Relaxed structures from a DFT study of CF3 adsorbed on bare RuAl(110)

They can include metastable forms and reference structures, such as a clean host or a free molecule. Learned potentials proposed many of the starting structures, and made any amorphous part.

A slab (Al32CF3Ru32), relaxed in r2SCAN+rVV10 with the first 32 atoms held:
68
Lattice="11.9071 0 0 -5.9535 8.4196 0 0 0 23" pbc="T T F"
Al 1.488 0 5
Al 4.465 0 5
Al 7.442 0 5
Al 10.419 0 5
Ru 0 2.105 5
Ru 2.977 2.105 5
Ru 5.954 2.105 5
Ru 8.93 2.105 5
Al -1.488 4.21 5
Al 1.488 4.21 5
Al 4.465 4.21 5
Al 7.442 4.21 5
Ru -2.977 6.315 5
Ru 0 6.315 5
Ru 2.977 6.315 5
Ru 5.954 6.315 5
Ru 0 0 7.105
Ru 2.977 0 7.105
Ru 5.954 0 7.105
Ru 8.93 0 7.105
Al -1.488 2.105 7.105
Al 1.488 2.105 7.105
Al 4.465 2.105 7.105
Al 7.442 2.105 7.105
Ru -2.977 4.21 7.105
Ru 0 4.21 7.105
Ru 2.977 4.21 7.105
Ru 5.954 4.21 7.105
Al -4.465 6.315 7.105
Al -1.488 6.315 7.105
Al 1.488 6.315 7.105
Al 4.465 6.315 7.105
Al 1.485 -0.001 9.185
Al 7.44 0 9.185
Al 10.42 0.003 9.183
Ru -0.001 2.112 9.189
Ru 2.982 2.112 9.203
Ru 5.954 2.103 9.194
Ru 8.928 2.109 9.195
Al -1.483 4.21 9.214
Al 1.477 4.21 9.222
Al 4.484 4.209 9.156
Al 7.438 4.209 9.188
Ru -2.98 6.31 9.196
Ru -0.001 6.307 9.189
Ru 2.983 6.307 9.202
Ru 5.953 6.316 9.194
Al -1.486 8.416 9.182
Al 1.491 6.358 11.25
Ru 5.944 0.003 11.279
Ru 8.939 0.022 11.277
Al -1.482 2.132 11.287
Al 1.492 2.062 11.252
Al 4.459 2.097 11.298
Al 7.426 2.115 11.295
Ru 0.026 4.211 11.344
Ru 5.91 4.211 11.277
Ru 8.9 4.212 11.287
Al -1.48 6.292 11.29
Al 4.457 6.319 11.297
Al 7.425 6.307 11.297
Ru -2.971 8.397 11.271
Ru 5.94 8.418 11.283
Ru 2.936 4.208 11.403
C 2.297 4.214 13.385
F 0.858 4.209 13.566
F 2.68 3.144 14.12
F 2.671 5.296 14.109

A slab (Al32CF3Ru32), relaxed in r2SCAN+rVV10 with the first 32 atoms held:
68
Lattice="11.9071 0 0 -5.9535 8.4196 0 0 0 23" pbc="T T F"
Al 1.488 0 5
Al 4.465 0 5
Al 7.442 0 5
Al 10.419 0 5
Ru 0 2.105 5
Ru 2.977 2.105 5
Ru 5.954 2.105 5
Ru 8.93 2.105 5
Al -1.488 4.21 5
Al 1.488 4.21 5
Al 4.465 4.21 5
Al 7.442 4.21 5
Ru -2.977 6.315 5
Ru 0 6.315 5
Ru 2.977 6.315 5
Ru 5.954 6.315 5
Ru 0 0 7.105
Ru 2.977 0 7.105
Ru 5.954 0 7.105
Ru 8.93 0 7.105
Al -1.488 2.105 7.105
Al 1.488 2.105 7.105
Al 4.465 2.105 7.105
Al 7.442 2.105 7.105
Ru -2.977 4.21 7.105
Ru 0 4.21 7.105
Ru 2.977 4.21 7.105
Ru 5.954 4.21 7.105
Al -4.465 6.315 7.105
Al -1.488 6.315 7.105
Al 1.488 6.315 7.105
Al 4.465 6.315 7.105
Al 1.49 0.004 9.183
Al 4.462 -0.001 9.185
Al 10.417 0 9.185
Ru -0.003 2.109 9.195
Ru 2.976 2.112 9.189
Ru 5.959 2.112 9.203
Ru 8.93 2.103 9.194
Al -1.492 4.21 9.188
Al 1.494 4.21 9.214
Al 4.454 4.21 9.223
Al 7.461 4.21 9.156
Ru -2.977 6.316 9.194
Ru -0.003 6.311 9.197
Ru 2.975 6.307 9.189
Ru 5.96 6.307 9.202
Al 1.491 8.416 9.182
Al 4.468 6.358 11.249
Ru 0.008 0.023 11.277
Ru 8.921 0.004 11.279
Al 1.495 2.132 11.287
Al 4.469 2.063 11.252
Al 7.436 2.097 11.298
Al 10.402 2.116 11.295
Ru -0.03 4.212 11.287
Ru 3.002 4.211 11.344
Ru 8.885 4.212 11.276
Al -1.506 6.307 11.298
Al 1.497 6.293 11.291
Al 7.434 6.321 11.296
Ru -2.99 8.419 11.283
Ru 0.005 8.398 11.271
Ru 5.914 4.21 11.405
C 5.271 4.218 13.386
F 3.834 4.213 13.568
F 5.656 3.148 14.121
F 5.645 5.301 14.109

A slab (Al32CF3Ru32), relaxed in r2SCAN+rVV10 with the first 32 atoms held:
68
Lattice="11.9071 0 0 -5.9535 8.4196 0 0 0 23" pbc="T T F"
Al 1.488 0 5
Al 4.465 0 5
Al 7.442 0 5
Al 10.419 0 5
Ru 0 2.105 5
Ru 2.977 2.105 5
Ru 5.954 2.105 5
Ru 8.93 2.105 5
Al -1.488 4.21 5
Al 1.488 4.21 5
Al 4.465 4.21 5
Al 7.442 4.21 5
Ru -2.977 6.315 5
Ru 0 6.315 5
Ru 2.977 6.315 5
Ru 5.954 6.315 5
Ru 0 0 7.105
Ru 2.977 0 7.105
Ru 5.954 0 7.105
Ru 8.93 0 7.105
Al -1.488 2.105 7.105
Al 1.488 2.105 7.105
Al 4.465 2.105 7.105
Al 7.442 2.105 7.105
Ru -2.977 4.21 7.105
Ru 0 4.21 7.105
Ru 2.977 4.21 7.105
Ru 5.954 4.21 7.105
Al -4.465 6.315 7.105
Al -1.488 6.315 7.105
Al 1.488 6.315 7.105
Al 4.465 6.315 7.105
Al 1.47 0.013 9.191
Al 4.452 0.004 9.205
Al 7.456 0.005 9.203
Al 10.437 0.014 9.2
Ru 0.002 2.119 9.168
Ru 2.974 2.11 9.177
Ru 5.952 2.105 9.21
Ru 8.933 2.109 9.175
Al -1.483 4.225 9.175
Al 1.483 4.228 9.18
Al 4.461 4.205 9.18
Al 7.445 4.204 9.182
Ru -2.993 6.319 9.212
Ru 0 6.326 9.18
Ru 2.992 6.322 9.213
Ru 5.955 6.317 9.285
Al -1.428 2.129 11.234
Al 1.427 2.151 11.239
Ru 2.914 0.071 11.266
Ru 8.973 0.062 11.277
Al 4.439 2.03 11.276
Al 7.472 2.042 11.269
Ru -2.92 4.141 11.259
Ru 2.933 4.141 11.258
Ru -0.012 4.264 11.277
Al 4.442 6.128 11.315
Al 7.468 6.121 11.322
Al -1.51 6.343 11.268
Al 1.505 6.319 11.268
Ru 0.008 8.378 11.282
Ru 0.019 0.082 11.356
Ru 5.949 4.091 11.516
F -4.531 7.166 12.741
F 4.501 7.185 12.728
C 5.95 4.389 13.215
F 5.954 4.661 14.452

A slab (Al32CF3Ru32), relaxed in rev-vdW-DF2 with the first 32 atoms held:
68
Lattice="11.9714 0 0 -5.9857 8.465 0 0 0 23.1242" pbc="T T F"
Al 1.496 0 5.027
Al 4.489 0 5.027
Al 7.482 0 5.027
Al 10.475 0 5.027
Ru 0 2.116 5.027
Ru 2.993 2.116 5.027
Ru 5.986 2.116 5.027
Ru 8.978 2.116 5.027
Al -1.496 4.233 5.027
Al 1.496 4.233 5.027
Al 4.489 4.233 5.027
Al 7.482 4.233 5.027
Ru -2.993 6.349 5.027
Ru 0 6.349 5.027
Ru 2.993 6.349 5.027
Ru 5.986 6.349 5.027
Ru 0 0 7.143
Ru 2.993 0 7.143
Ru 5.986 0 7.143
Ru 8.978 0 7.143
Al -1.496 2.116 7.143
Al 1.496 2.116 7.143
Al 4.489 2.116 7.143
Al 7.482 2.116 7.143
Ru -2.993 4.233 7.143
Ru 0 4.233 7.143
Ru 2.993 4.233 7.143
Ru 5.986 4.233 7.143
Al -4.489 6.349 7.143
Al -1.496 6.349 7.143
Al 1.496 6.349 7.143
Al 4.489 6.349 7.143
Al 1.498 0 9.223
Ru -0.001 2.119 9.245
Ru 2.991 2.121 9.239
Ru 8.979 2.115 9.245
Al -1.5 4.23 9.229
Al 7.495 4.231 9.215
Ru -2.992 6.346 9.245
Ru -0.002 6.342 9.245
Ru 2.991 6.341 9.239
Ru 5.991 6.338 9.25
Al -1.499 8.463 9.228
Al 1.498 8.462 9.222
Al 4.488 8.464 9.228
Ru 5.99 2.124 9.251
Al 1.505 4.23 9.255
Al 4.479 4.231 9.258
Ru 0.014 0.017 11.316
Ru 8.963 0.007 11.318
Al 4.49 2.067 11.336
Ru -0.026 4.231 11.327
Ru 8.958 4.231 11.322
Al 4.489 6.394 11.333
Ru 0.01 8.443 11.311
Ru -3.011 8.456 11.322
Al 1.504 2.137 11.372
Al 7.471 2.123 11.384
Al 10.464 2.116 11.38
Ru 3.014 4.23 11.378
Ru 5.932 4.23 11.437
Al -1.507 6.345 11.382
Al 1.505 6.326 11.375
Al 7.471 6.335 11.382
C 5.381 4.235 13.462
F 3.944 4.238 13.688
F 5.79 3.151 14.189
F 5.792 5.324 14.182

A slab (Al32CF3Ru32), relaxed in vdW-DF2 with the first 32 atoms held:
68
Lattice="12.2309 0 0 -6.1155 8.6486 0 0 0 23.6256" pbc="T T F"
Al 1.528 0 5.136
Al 4.586 0 5.136
Al 7.644 0 5.136
Al 10.702 0 5.136
Ru 0 2.162 5.136
Ru 3.058 2.162 5.136
Ru 6.116 2.162 5.136
Ru 9.173 2.162 5.136
Al -1.529 4.324 5.136
Al 1.529 4.324 5.136
Al 4.586 4.324 5.136
Al 7.644 4.324 5.136
Ru -3.058 6.487 5.136
Ru 0 6.487 5.136
Ru 3.058 6.487 5.136
Ru 6.116 6.487 5.136
Ru 0 0 7.298
Ru 3.058 0 7.298
Ru 6.116 0 7.298
Ru 9.173 0 7.298
Al -1.528 2.162 7.298
Al 1.529 2.162 7.298
Al 4.586 2.162 7.298
Al 7.644 2.162 7.298
Ru -3.058 4.324 7.298
Ru 0 4.324 7.298
Ru 3.058 4.324 7.298
Ru 6.116 4.324 7.298
Al -4.586 6.487 7.298
Al -1.528 6.487 7.298
Al 1.529 6.487 7.298
Al 4.586 6.487 7.298
Al 4.582 0.003 9.425
Al 7.648 0.002 9.426
Ru 0 2.162 9.438
Ru 3.055 2.167 9.438
Ru 9.177 2.165 9.439
Al -1.524 4.324 9.427
Al 1.525 4.325 9.435
Al 4.577 4.325 9.441
Al 7.654 4.324 9.427
Ru -3.054 6.483 9.439
Ru -0.001 6.487 9.439
Ru 3.054 6.483 9.438
Al -4.582 8.647 9.425
Al 4.583 8.646 9.426
Ru 6.117 2.174 9.455
Ru 6.118 6.475 9.455
Ru 0.005 0 11.562
Ru 3.055 0.001 11.578
Ru 6.112 0.001 11.56
Ru 9.171 0.001 11.575
Al 1.525 2.163 11.616
Al 4.575 2.161 11.604
Al 7.655 2.161 11.619
Al 10.704 2.155 11.618
Ru -3.045 4.323 11.565
Ru -0.011 4.325 11.582
Ru 3.033 4.327 11.575
Al -4.573 6.484 11.618
Al -1.53 6.491 11.618
Al 1.523 6.491 11.617
Al 4.577 6.494 11.604
Ru 6.106 4.325 11.689
C 6.003 4.326 13.847
F 4.702 4.347 14.393
F 6.603 3.207 14.455
F 6.639 5.425 14.456

A slab (Al32CF3Ru32), relaxed in rev-vdW-DF2 with the first 32 atoms held:
68
Lattice="11.9714 0 0 -5.9857 8.465 0 0 0 23.1242" pbc="T T F"
Al 1.496 0 5.027
Al 4.489 0 5.027
Al 7.482 0 5.027
Al 10.475 0 5.027
Ru 0 2.116 5.027
Ru 2.993 2.116 5.027
Ru 5.986 2.116 5.027
Ru 8.978 2.116 5.027
Al -1.496 4.233 5.027
Al 1.496 4.233 5.027
Al 4.489 4.233 5.027
Al 7.482 4.233 5.027
Ru -2.993 6.349 5.027
Ru 0 6.349 5.027
Ru 2.993 6.349 5.027
Ru 5.986 6.349 5.027
Ru 0 0 7.143
Ru 2.993 0 7.143
Ru 5.986 0 7.143
Ru 8.978 0 7.143
Al -1.496 2.116 7.143
Al 1.496 2.116 7.143
Al 4.489 2.116 7.143
Al 7.482 2.116 7.143
Ru -2.993 4.233 7.143
Ru 0 4.233 7.143
Ru 2.993 4.233 7.143
Ru 5.986 4.233 7.143
Al -4.489 6.349 7.143
Al -1.496 6.349 7.143
Al 1.496 6.349 7.143
Al 4.489 6.349 7.143
Al 1.491 0.02 9.212
Al 4.484 0.007 9.233
Al 7.498 0.007 9.236
Al 10.485 0.017 9.238
Ru -0.004 2.128 9.223
Ru 2.99 2.131 9.224
Ru 8.976 2.12 9.233
Al -1.496 4.246 9.218
Al 4.502 4.242 9.217
Al 7.479 4.235 9.233
Al 1.481 4.252 9.22
Ru -0.009 6.362 9.227
Ru 5.987 2.119 9.259
Ru -3.008 6.356 9.269
Ru 3.009 6.356 9.278
Ru 5.995 6.36 9.341
Ru 2.964 0.042 11.286
Ru 9.019 0.036 11.324
Ru 0.059 0.069 11.314
Al -1.458 2.111 11.332
Al 1.46 2.152 11.33
Ru 2.972 4.139 11.273
Ru -2.942 4.189 11.301
Ru -0.02 4.263 11.321
Al 1.496 6.309 11.335
Ru 0.02 8.401 11.314
Al 4.496 2.027 11.36
Al 7.517 2.062 11.352
Al 4.483 6.227 11.433
Al -1.523 6.36 11.376
Al 7.493 6.199 11.475
Ru 5.957 4.119 11.558
F 3.879 6.909 12.944
F -4.97 7.123 12.916
C 5.879 4.321 13.283
F 5.798 4.497 14.543

A slab (Al32CF3Ru32), relaxed in vdW-DF2 with the first 32 atoms held:
68
Lattice="12.2309 0 0 -6.1155 8.6486 0 0 0 23.6256" pbc="T T F"
Al 1.528 0 5.136
Al 4.586 0 5.136
Al 7.644 0 5.136
Al 10.702 0 5.136
Ru 0 2.162 5.136
Ru 3.058 2.162 5.136
Ru 6.116 2.162 5.136
Ru 9.173 2.162 5.136
Al -1.529 4.324 5.136
Al 1.529 4.324 5.136
Al 4.586 4.324 5.136
Al 7.644 4.324 5.136
Ru -3.058 6.487 5.136
Ru 0 6.487 5.136
Ru 3.058 6.487 5.136
Ru 6.116 6.487 5.136
Ru 0 0 7.298
Ru 3.058 0 7.298
Ru 6.116 0 7.298
Ru 9.173 0 7.298
Al -1.528 2.162 7.298
Al 1.529 2.162 7.298
Al 4.586 2.162 7.298
Al 7.644 2.162 7.298
Ru -3.058 4.324 7.298
Ru 0 4.324 7.298
Ru 3.058 4.324 7.298
Ru 6.116 4.324 7.298
Al -4.586 6.487 7.298
Al -1.528 6.487 7.298
Al 1.529 6.487 7.298
Al 4.586 6.487 7.298
Al 1.519 0.017 9.418
Al 4.576 0.004 9.438
Al 7.661 0.005 9.44
Al 10.716 0.017 9.436
Ru -0.001 2.179 9.408
Ru 3.056 2.169 9.416
Ru 9.173 2.166 9.419
Al -1.523 4.343 9.414
Al 1.518 4.346 9.417
Al 4.598 4.323 9.418
Al 7.636 4.32 9.426
Ru -0.003 6.5 9.416
Ru 6.116 2.167 9.459
Ru -3.081 6.493 9.475
Ru 3.08 6.494 9.481
Ru 6.118 6.491 9.577
Ru 3.014 0.078 11.547
Ru 3.027 4.226 11.527
Ru 9.225 4.241 11.539
Ru 0.038 0.129 11.574
Ru 9.216 0.062 11.569
Al 4.572 2.066 11.592
Al 7.679 2.081 11.585
Al -1.476 2.177 11.567
Al 1.476 2.215 11.569
Ru -0.015 4.37 11.569
Al -1.556 6.493 11.592
Al 1.536 6.461 11.578
Ru 0.009 8.577 11.567
Al 7.656 6.245 11.688
Al 4.578 6.267 11.679
Ru 6.103 4.158 11.902
F -4.677 7.237 13.144
F 4.321 7.158 13.174
C 6.085 4.316 13.651
F 6.065 4.464 14.938
